Relaxed structures: R-3c GaF3(0001) on P3121 AlPO4(0001)

2 cells of GaF3(0001) on 2 of AlPO4(0001), with [11-20] along [2-1-10]; the film is strained by +1.3% and +1.3% in the plane and −0.4% along its normal. The learned potential PET-MAD placed the film on the substrate, for up to three pairs of terminations. DFT then relaxed up to 6 Å on each side of the interface, with the rest of the substrate held and the rest of the film rigid, and the same atoms of each slab alone.

The interface (12 Al, 54 F, 18 Ga, 48 O and 12 P atoms), relaxed in r2SCAN+rVV10:
144
Lattice="-2.446 4.2365 0 -7.3379 -4.2365 0 0 0 56" pbc="T T F"
O -7.253 0.199 6.726
O -1.966 0.262 6.984
P -7.622 -0.267 8.05
O -8.403 -1.627 8.108
O -3.708 -1.406 8.079
P -2.92 -0.179 8.139
Al -0.705 0.899 8.068
O -6.313 -3.398 8.678
O -3.616 1.078 8.685
O -6.567 -0.412 9.173
O -1.594 -0.312 9.217
Al -6.031 -1.939 9.86
Al -3.649 2.307 9.904
O -4.549 -1.753 10.693
O -2.12 2.515 10.701
O -7.143 -2.449 11.133
O -4.676 1.803 11.205
P -6.07 1.966 11.785
P -1.183 1.973 11.773
O -6.548 0.618 12.307
O -1.656 0.618 12.307
O -8.492 -1.275 12.941
O -3.6 -1.275 12.941
Al -7.527 0 13.61
Al -2.635 0 13.61
O -6.046 -2.962 14.279
O -3.6 1.275 14.279
O -6.548 -0.618 14.912
O -1.656 -0.618 14.912
P -6.019 -1.952 15.424
P -3.573 2.284 15.424
O -4.599 -1.743 15.935
O -2.153 2.494 15.935
O -6.88 -2.48 16.569
O -4.434 1.756 16.569
Al -6.021 1.955 17.238
Al -1.129 1.955 17.238
O -6.642 0.482 17.907
O -1.75 0.481 17.907
O -8.421 -1.125 18.54
O -3.529 -1.125 18.54
P -7.529 0 19.051
P -2.638 0 19.051
O -5.975 -3.111 19.563
O -3.529 1.125 19.563
O -6.642 -0.482 20.196
O -1.75 -0.481 20.196
Al -6.021 -1.955 20.865
Al -3.575 2.282 20.865
O -4.434 -1.756 21.534
O -1.988 2.48 21.534
O -7.045 -2.494 22.168
O -4.599 1.743 22.168
P -8.465 -2.279 22.687
P -6.02 1.952 22.686
O -6.529 0.605 23.2
O -1.664 0.624 23.208
O -8.488 -1.266 23.833
O -3.615 -1.268 23.829
Al -7.523 0.012 24.505
Al -2.693 0.046 24.493
O -6.038 -2.902 25.083
O -3.699 1.325 25.107
O -1.77 -0.573 25.845
O -6.618 -0.61 25.874
P -6.136 -2 26.314
P -3.762 2.274 26.31
O -2.351 2.443 26.897
O -4.766 -1.854 26.976
O -7.112 -2.646 27.289
O -4.719 1.712 27.341
Al -6.187 1.882 28.325
Ga -1.298 1.854 28.254
F -3.287 -0.915 29.234
F -8.09 -0.909 29.259
F -5.246 -2.61 29.352
F -0.555 0.547 29.427
F -5.457 0.624 29.401
F -2.852 1.641 29.374
Ga -8.723 0.448 30.414
Ga -3.853 0.456 30.421
F -6.894 -2.364 31.479
F -4.746 -0.804 31.5
F -7.208 0.262 31.531
F -2.329 0.25 31.522
F -4.466 1.87 31.498
F -2.282 3.431 31.518
Ga -6.276 -0.973 32.6
Ga -3.825 3.268 32.597
F -5.362 -2.219 33.682
F -7.805 -1.146 33.692
F -2.912 -1.147 33.691
F -5.651 0.439 33.685
F -0.759 0.444 33.681
F -2.919 2.02 33.687
Ga -6.276 1.849 34.773
Ga -1.384 1.849 34.773
F -7.198 -2.551 35.876
F -4.441 -0.968 35.869
F -7.188 0.599 35.865
F -2.296 0.599 35.865
F -4.752 1.685 35.876
F -1.994 3.268 35.869
Ga -8.721 0.441 36.966
Ga -3.829 0.441 36.966
F -5.653 -2.39 38.059
F -7.807 -0.807 38.057
F -2.915 -0.807 38.057
F -5.366 0.278 38.06
F -0.474 0.278 38.06
F -3.207 1.846 38.059
Ga -6.276 -0.975 39.15
Ga -3.83 3.262 39.15
F -7.188 -2.225 40.242
F -6.886 0.444 40.246
F -1.995 0.444 40.246
F -4.742 2.011 40.242
F -4.752 -1.139 40.253
F -2.306 3.098 40.253
Ga -6.275 1.853 41.343
Ga -1.383 1.853 41.343
F -5.357 -2.564 42.439
F -8.044 -0.978 42.431
F -3.215 -0.974 42.445
F -5.364 0.628 42.448
F -0.47 0.6 42.424
F -2.916 1.676 42.448
Ga -8.718 0.418 43.493
Ga -3.837 0.434 43.547
F -2.291 3.31 44.463
F -6.895 -2.38 44.562
F -4.795 -0.816 44.568
F -2.272 0.272 44.615
F -7.26 0.312 44.726
F -4.494 1.844 44.672
Ga -6.379 -0.999 45.706
Ga -3.753 3.255 45.674
F -7.535 -3.87 46.546
F -7.908 -1.399 46.768
F -3.036 1.956 46.798
F -5.384 -0.62 47.073
F -2.357 -0.424 47.114
Ga -1.48 1.293 47.528
F -1.336 1.48 49.224

The strained slab of R-3c GaF3(0001) alone (54 F and 18 Ga atoms), relaxed in r2SCAN+rVV10:
72
Lattice="-2.446 4.2365 0 -7.3379 -4.2365 0 0 0 35.84" pbc="T T F"
F -1.043 1.601 6.766
Ga -8.2 -2.546 8.463
F -6.278 -2.607 8.918
F -4.211 -0.371 8.879
F -8.006 -0.835 9.133
F -2.613 1.705 9.254
F -0.699 0.108 9.426
Ga -8.773 0.387 10.31
Ga -3.691 0.506 10.267
F -4.43 1.925 11.229
F -7.176 0.313 11.309
F -6.917 -2.398 11.398
F -4.731 -0.712 11.389
F -2.276 0.273 11.445
F -2.191 3.378 11.518
Ga -6.263 -0.951 12.431
Ga -3.798 3.239 12.488
F -5.351 -2.192 13.544
F -2.897 -1.166 13.539
F -5.66 0.454 13.542
F -7.786 -1.146 13.553
F -0.749 0.422 13.582
F -2.932 1.972 13.568
Ga -6.27 1.851 14.64
Ga -1.378 1.851 14.64
F -7.192 -2.549 15.743
F -4.434 -0.966 15.735
F -7.182 0.601 15.731
F -2.29 0.601 15.731
F -4.746 1.687 15.743
F -1.988 3.27 15.735
Ga -8.714 0.443 16.832
Ga -3.823 0.443 16.832
F -5.646 -2.389 17.925
F -7.8 -0.805 17.923
F -2.908 -0.805 17.923
F -5.36 0.28 17.926
F -0.468 0.28 17.926
F -3.2 1.848 17.925
Ga -6.27 -0.973 19.017
Ga -3.824 3.264 19.017
F -7.182 -2.223 20.108
F -4.746 -1.137 20.12
F -6.88 0.446 20.112
F -1.988 0.446 20.112
F -4.736 2.013 20.108
F -2.3 3.099 20.12
Ga -6.268 1.855 21.209
Ga -1.377 1.855 21.209
F -5.351 -2.562 22.305
F -8.038 -0.976 22.298
F -3.209 -0.972 22.311
F -5.358 0.63 22.314
F -0.464 0.602 22.291
F -2.91 1.678 22.315
Ga -8.712 0.42 23.359
Ga -3.831 0.436 23.413
F -2.285 3.312 24.329
F -6.889 -2.378 24.428
F -4.789 -0.814 24.435
F -2.265 0.273 24.482
F -4.487 1.846 24.538
F -7.254 0.314 24.592
Ga -3.746 3.257 25.54
Ga -6.372 -0.997 25.572
F -7.529 -3.869 26.412
F -7.902 -1.397 26.635
F -3.03 1.958 26.664
F -5.377 -0.618 26.939
F -2.35 -0.422 26.98
Ga -1.473 1.295 27.394
F -1.33 1.481 29.09

The interface (12 Al, 54 F, 18 Ga, 48 O and 12 P atoms), relaxed in r2SCAN+rVV10:
144
Lattice="-2.446 4.2365 0 -7.3379 -4.2365 0 0 0 56" pbc="T T F"
O -7.253 0.199 7.2
O -1.966 0.262 7.458
P -7.622 -0.267 8.523
Al -0.705 0.899 8.542
O -8.403 -1.627 8.582
O -3.708 -1.406 8.552
P -2.92 -0.179 8.613
O -6.313 -3.398 9.151
O -3.616 1.078 9.158
O -6.567 -0.412 9.646
O -1.594 -0.312 9.69
Al -6.031 -1.939 10.333
Al -3.649 2.307 10.377
O -4.549 -1.753 11.166
O -2.12 2.515 11.174
O -7.143 -2.449 11.606
O -4.676 1.803 11.679
P -1.183 1.973 12.246
P -6.07 1.966 12.258
O -6.548 0.618 12.781
O -1.656 0.618 12.781
O -8.492 -1.275 13.414
O -3.6 -1.275 13.414
Al -7.527 0 14.083
Al -2.635 0 14.083
O -6.046 -2.962 14.752
O -3.6 1.275 14.752
O -6.548 -0.618 15.386
O -1.656 -0.618 15.386
P -6.019 -1.952 15.897
P -3.573 2.284 15.897
O -4.599 -1.743 16.408
O -2.153 2.494 16.408
O -6.88 -2.48 17.042
O -4.434 1.756 17.042
Al -6.021 1.955 17.711
Al -1.129 1.955 17.711
O -6.642 0.482 18.38
O -1.75 0.481 18.38
O -8.421 -1.125 19.013
O -3.529 -1.125 19.013
P -7.529 0 19.525
P -2.638 0 19.525
O -5.975 -3.111 20.036
O -3.529 1.125 20.036
O -6.642 -0.482 20.669
O -1.75 -0.481 20.669
Al -6.021 -1.955 21.339
Al -3.575 2.282 21.339
O -4.434 -1.756 22.008
O -1.988 2.48 22.008
O -7.045 -2.494 22.641
O -4.599 1.743 22.641
P -8.431 -2.139 23.178
P -5.992 2.083 23.193
O -1.569 0.842 23.882
O -6.605 0.905 23.945
O -8.456 -0.965 24.122
O -3.399 -1.014 24.196
Al -2.077 -0.286 25.051
Al -7.83 0.33 25.067
O -3.276 2.871 25.727
O -6.688 -2.919 25.799
O -7.113 -0.491 26.42
O -2.811 0.47 26.468
O -4.856 -1.572 26.611
P -6.371 -1.764 26.784
P -3.42 1.834 26.847
O -4.907 1.657 27.089
Al -3.664 -1.566 27.895
O -2.657 2.26 28.132
O -6.765 -2.105 28.242
F -4.715 -0.413 28.856
F -6.797 1.403 28.916
F -2.409 -0.885 28.961
Ga -5.75 -1.722 29.767
Ga -3.332 2.558 29.786
F -1.73 2.284 30.741
F -6.631 -2.979 30.849
F -4.266 1.312 30.781
F -6.43 -0.314 30.88
F -1.297 -0.319 30.97
F -4.304 -1.781 31.088
Ga -5.779 1.127 31.95
Ga -0.802 1.161 31.986
F -7.547 -1.666 33.04
F -2.362 0.979 33.03
F -9.696 -0.09 33.093
F -4.813 -0.059 33.057
F -7.266 0.959 33.095
F -5.098 2.543 33.058
Ga -3.275 -0.276 34.134
Ga -8.169 -0.273 34.168
F -6.33 -3.091 35.239
F -4.186 -1.523 35.236
F -6.642 -0.437 35.247
F -1.75 -0.437 35.247
F -3.884 1.146 35.239
F -1.74 2.713 35.236
Ga -5.719 -1.681 36.337
Ga -3.273 2.555 36.337
F -7.256 -1.845 37.431
F -5.097 -0.277 37.429
F -7.25 1.307 37.428
F -2.358 1.307 37.428
F -4.81 2.392 37.431
F -2.651 3.96 37.429
Ga -5.72 1.139 38.521
Ga -0.828 1.139 38.521
F -6.642 -3.261 39.624
F -8.776 -1.678 39.616
F -3.884 -1.679 39.616
F -6.632 -0.111 39.613
F -1.74 -0.111 39.613
F -4.196 0.975 39.624
Ga -8.165 -0.269 40.714
Ga -3.273 -0.269 40.714
F -7.25 -1.517 41.805
F -4.81 -0.432 41.808
F -7.543 1.136 41.806
F -2.651 1.136 41.806
F -4.804 2.719 41.805
F -2.364 3.804 41.808
Ga -5.732 -1.683 42.904
Ga -3.26 2.55 42.882
F -6.673 -2.91 44.032
F -4.178 -1.832 43.964
F -6.323 -0.252 43.996
F -1.433 -0.289 43.975
F -4.154 1.293 43.969
F -1.736 2.412 44.001
Ga -0.901 1.115 45.099
Ga -5.672 1.199 45.054
F -2.396 0.888 46.12
F -7.302 1.035 46.058
F -5.065 2.605 46.137
F -7.535 -1.73 46.23
F -4.924 -0.044 46.221
F -9.732 -0.063 46.331
Ga -8.085 -0.213 47.106
Ga -3.461 -0.421 47.379
F -4.267 -1.761 48.182
F -3.074 0.796 48.549
F -7.848 -0.412 48.776

The strained slab of R-3c GaF3(0001) alone (54 F and 18 Ga atoms), relaxed in r2SCAN+rVV10:
72
Lattice="-2.446 4.2365 0 -7.3379 -4.2365 0 0 0 33.6" pbc="T T F"
F -3.321 2.514 6.547
F -6.47 -2.452 6.793
F -4.668 -0.278 7.186
Ga -5.617 -1.528 7.981
Ga -3.295 2.478 8.239
F -4.117 -1.95 9.088
F -1.426 -0.226 9.065
F -1.676 2.358 9.086
F -6.419 -0.32 9.215
F -6.542 -2.899 9.277
F -4.158 1.267 9.269
Ga -5.786 1.086 10.277
Ga -0.733 1.141 10.251
F -2.316 0.923 11.301
F -5.132 2.528 11.337
F -7.548 -1.695 11.387
F -4.82 -0.121 11.363
F -7.281 0.975 11.394
F -2.375 4.07 11.353
Ga -3.272 -0.285 12.43
Ga -8.181 -0.289 12.457
F -6.337 -3.106 13.533
F -4.192 -1.539 13.53
F -6.648 -0.453 13.541
F -1.756 -0.453 13.541
F -3.891 1.13 13.533
F -1.746 2.698 13.53
Ga -5.725 -1.697 14.63
Ga -3.279 2.539 14.63
F -7.262 -1.86 15.725
F -5.103 -0.292 15.723
F -7.257 1.291 15.722
F -2.365 1.291 15.722
F -4.816 2.376 15.725
F -2.657 3.944 15.723
Ga -5.726 1.123 16.815
Ga -0.835 1.123 16.815
F -6.648 -3.277 17.918
F -8.783 -1.694 17.91
F -3.891 -1.694 17.91
F -6.638 -0.127 17.907
F -1.746 -0.127 17.907
F -4.202 0.959 17.918
Ga -8.171 -0.285 19.008
Ga -3.279 -0.285 19.008
F -7.257 -1.533 20.099
F -4.816 -0.448 20.102
F -7.549 1.12 20.1
F -2.657 1.12 20.1
F -4.811 2.703 20.099
F -2.37 3.788 20.102
Ga -5.739 -1.699 21.198
Ga -3.266 2.534 21.176
F -6.679 -2.926 22.326
F -4.184 -1.848 22.258
F -6.329 -0.268 22.291
F -1.439 -0.304 22.269
F -4.161 1.277 22.263
F -1.742 2.397 22.295
Ga -5.678 1.183 23.348
Ga -0.907 1.099 23.393
F -2.402 0.872 24.414
F -7.308 1.019 24.352
F -5.072 2.589 24.43
F -7.541 -1.746 24.523
F -4.93 -0.06 24.514
F -2.4 4.158 24.625
Ga -8.091 -0.229 25.4
Ga -3.467 -0.437 25.673
F -4.274 -1.777 26.476
F -3.08 0.78 26.843
F -7.854 -0.428 27.07
